Relaxed structures from a DFT study of one W atom on free-standing monolayer h-BN with a four-atom hole (one B and its three neighbours)

They can include metastable forms and reference structures, such as a clean host or a free molecule. Learned potentials proposed many of the starting structures, and made any amorphous part.

A slab (B35N33W, net moment 2 μB), relaxed in r2SCAN+rVV10:
69
Lattice="14.9964 0 0 -7.4982 12.9873 0 0 0 14" pbc="T T F"
B 4.949 0.005 6.948
B 2.404 0.074 6.941
N 9.979 1.423 6.928
N 12.475 1.395 6.929
B 1.263 2.049 6.942
B 11.222 2.14 6.931
B 8.734 2.154 6.945
N -1.251 3.519 6.942
N 1.232 3.526 6.904
N 11.234 3.581 6.942
B -0.01 4.265 6.91
B 2.475 4.289 6.95
B 9.986 4.319 6.948
B 12.495 4.28 6.936
N -2.519 5.738 6.926
N -0.025 5.724 6.902
N 2.472 5.744 6.924
N 9.978 5.766 6.946
B -1.273 6.464 6.909
B 1.219 6.461 6.902
B 3.721 6.48 6.931
B 6.229 6.494 6.948
B 8.729 6.496 6.949
B 11.227 6.486 6.933
N -3.791 7.942 6.926
N -1.288 7.918 6.901
N 1.214 7.912 6.892
N 3.721 7.93 6.914
N 6.219 7.938 6.932
N 8.715 7.946 6.944
B -0.038 8.64 6.892
B 2.463 8.638 6.899
B -2.54 8.658 6.909
B 4.972 8.66 6.921
B 7.461 8.657 6.934
B 9.951 8.687 6.937
N -5.078 10.15 6.942
N -2.557 10.109 6.901
N -0.042 10.088 6.891
N 2.464 10.085 6.897
N 4.976 10.116 6.918
N 7.442 10.116 6.931
B -1.296 10.819 6.9
B 1.211 10.807 6.898
B 3.711 10.805 6.909
B -3.812 10.852 6.91
B 6.201 10.878 6.929
N 3.746 12.246 6.915
N -3.831 12.296 6.903
N -1.291 12.262 6.921
N 1.226 12.251 6.91
B 5.019 12.927 6.926
B -0.03 12.976 6.928
B 2.484 12.969 6.917
N 5.011 1.446 7.012
N 7.49 1.433 6.95
B 13.764 2.057 6.968
B 6.252 2.164 6.984
N 3.755 3.623 7.014
N 6.244 3.61 6.99
N 8.737 3.599 6.956
B 4.996 4.339 6.986
B 7.49 4.329 6.968
N 4.983 5.777 6.953
N 7.482 5.774 6.957
B 8.664 10.898 6.969
W 7.477 12.975 7.018
N 2.566 1.485 7.109
B 3.795 2.195 7.071

A slab (B35N33W, net moment 2 μB), relaxed in r2SCAN+rVV10:
69
Lattice="14.9964 0 0 -7.4982 12.9873 0 0 0 14" pbc="T T F"
N 7.496 9.992 6.836
N 7.498 5.748 6.925
B 6.242 6.463 6.923
B 8.754 6.463 6.926
N 6.24 7.896 6.896
N 8.754 7.897 6.9
B 7.497 8.573 6.863
B 5.022 8.672 6.946
B 6.354 10.842 6.948
N 4.979 1.443 7.028
N 7.499 1.437 7.029
N 10.019 1.44 7.031
N 2.468 1.464 7.012
N 12.536 1.456 7.019
B -1.181 2.153 7.033
B 1.187 2.15 7.022
B 3.738 2.175 7.005
B 6.242 2.154 7.011
B 8.756 2.153 7.013
B 11.263 2.17 7.01
N -1.229 3.594 7.02
N 1.23 3.594 7.012
N 3.738 3.609 6.986
N 6.243 3.595 6.976
N 8.755 3.594 6.978
N 11.261 3.605 6.992
B -2.488 4.325 7.002
B 0.001 4.345 7.016
B 2.488 4.326 6.995
B 4.993 4.32 6.97
B 7.499 4.31 6.959
B 10.005 4.319 6.975
N -2.496 5.774 6.998
N -0.001 5.785 7.015
N 2.494 5.774 6.992
N 4.99 5.757 6.953
N 10.006 5.756 6.957
B -3.751 6.499 6.977
B -1.253 6.509 7.013
B 1.251 6.509 7.01
B 3.749 6.499 6.972
N -3.765 7.95 6.983
N 3.761 7.948 6.977
N -1.259 7.954 7.026
N 1.254 7.954 7.023
B -2.518 8.676 7.02
B -0.002 8.674 7.038
B 2.514 8.674 7.016
B 9.97 8.675 6.953
N -5.067 10.134 6.989
N -2.536 10.122 7.047
N 2.529 10.12 7.044
N 5.06 10.131 6.981
B -3.807 10.84 7.045
B 3.8 10.835 7.042
B 8.634 10.845 6.954
B 2.387 0.018 7.078
B 4.95 0.001 7.058
B 10.041 -0.001 7.06
B 12.598 0.007 7.084
N -0.003 10.118 7.057
B -1.27 10.833 7.06
B 1.264 10.832 7.059
N -3.833 12.288 7.076
N -1.275 12.274 7.063
N 1.27 12.273 7.063
N 3.825 12.283 7.079
B -0.002 12.983 7.053
W 7.482 12.985 7.164

A slab (B35N33W, net moment 2 μB), relaxed in r2SCAN+rVV10:
69
Lattice="14.9964 0 0 -7.4982 12.9873 0 0 0 14" pbc="T T F"
N 9.981 1.45 6.946
N 12.453 1.483 6.932
B 13.752 2.101 6.916
B 3.733 2.155 6.949
B 8.73 2.163 6.943
B 11.208 2.191 6.934
N -1.248 3.565 6.916
N 6.232 3.599 6.944
N 8.734 3.606 6.932
N 11.231 3.622 6.919
B 7.484 4.323 6.936
B 9.984 4.335 6.922
B 12.498 4.312 6.916
N -2.499 5.764 6.92
N -0.003 5.761 6.948
N 7.489 5.764 6.932
N 9.993 5.771 6.917
B -1.251 6.49 6.934
B 6.238 6.482 6.943
B 8.744 6.482 6.921
B 11.245 6.493 6.918
N -3.756 7.942 6.92
N -1.248 7.937 6.939
N 6.246 7.924 6.946
N 8.751 7.919 6.917
B 7.502 8.616 6.931
B -2.503 8.659 6.934
B 9.984 8.669 6.916
N -5.032 10.125 6.917
N -2.509 10.104 6.948
N 7.512 10.051 6.929
B 8.701 10.862 6.915
B 10.035 0.008 6.955
B 12.595 0.056 6.958
N 2.466 1.422 6.952
N 4.978 1.433 6.955
N 7.484 1.439 6.952
B 1.19 2.125 7.004
B 6.232 2.156 6.95
N 1.224 3.569 6.987
N 3.73 3.595 6.956
B -0.015 4.312 6.951
B 2.479 4.311 6.969
B 4.983 4.321 6.951
N 2.493 5.763 6.963
N 4.987 5.764 6.952
B 1.248 6.493 6.958
B 3.746 6.499 6.959
N 1.26 7.942 6.959
N 3.766 7.953 6.961
B 0.006 8.662 6.953
B 2.516 8.673 6.963
B 5.024 8.689 6.956
N 0.01 10.107 6.959
N 2.535 10.122 6.965
N 5.064 10.152 6.963
B -3.768 10.818 6.952
B -1.251 10.822 6.958
B 1.271 10.83 6.962
B 3.799 10.853 6.966
B 6.343 10.885 6.962
N -3.793 12.262 6.986
N -1.26 12.265 6.963
N 1.271 12.273 6.959
N 3.824 12.299 6.96
B -5.06 12.953 7.004
B -2.524 12.979 6.968
B 0.003 12.983 6.958
W 0.075 0.045 7.085
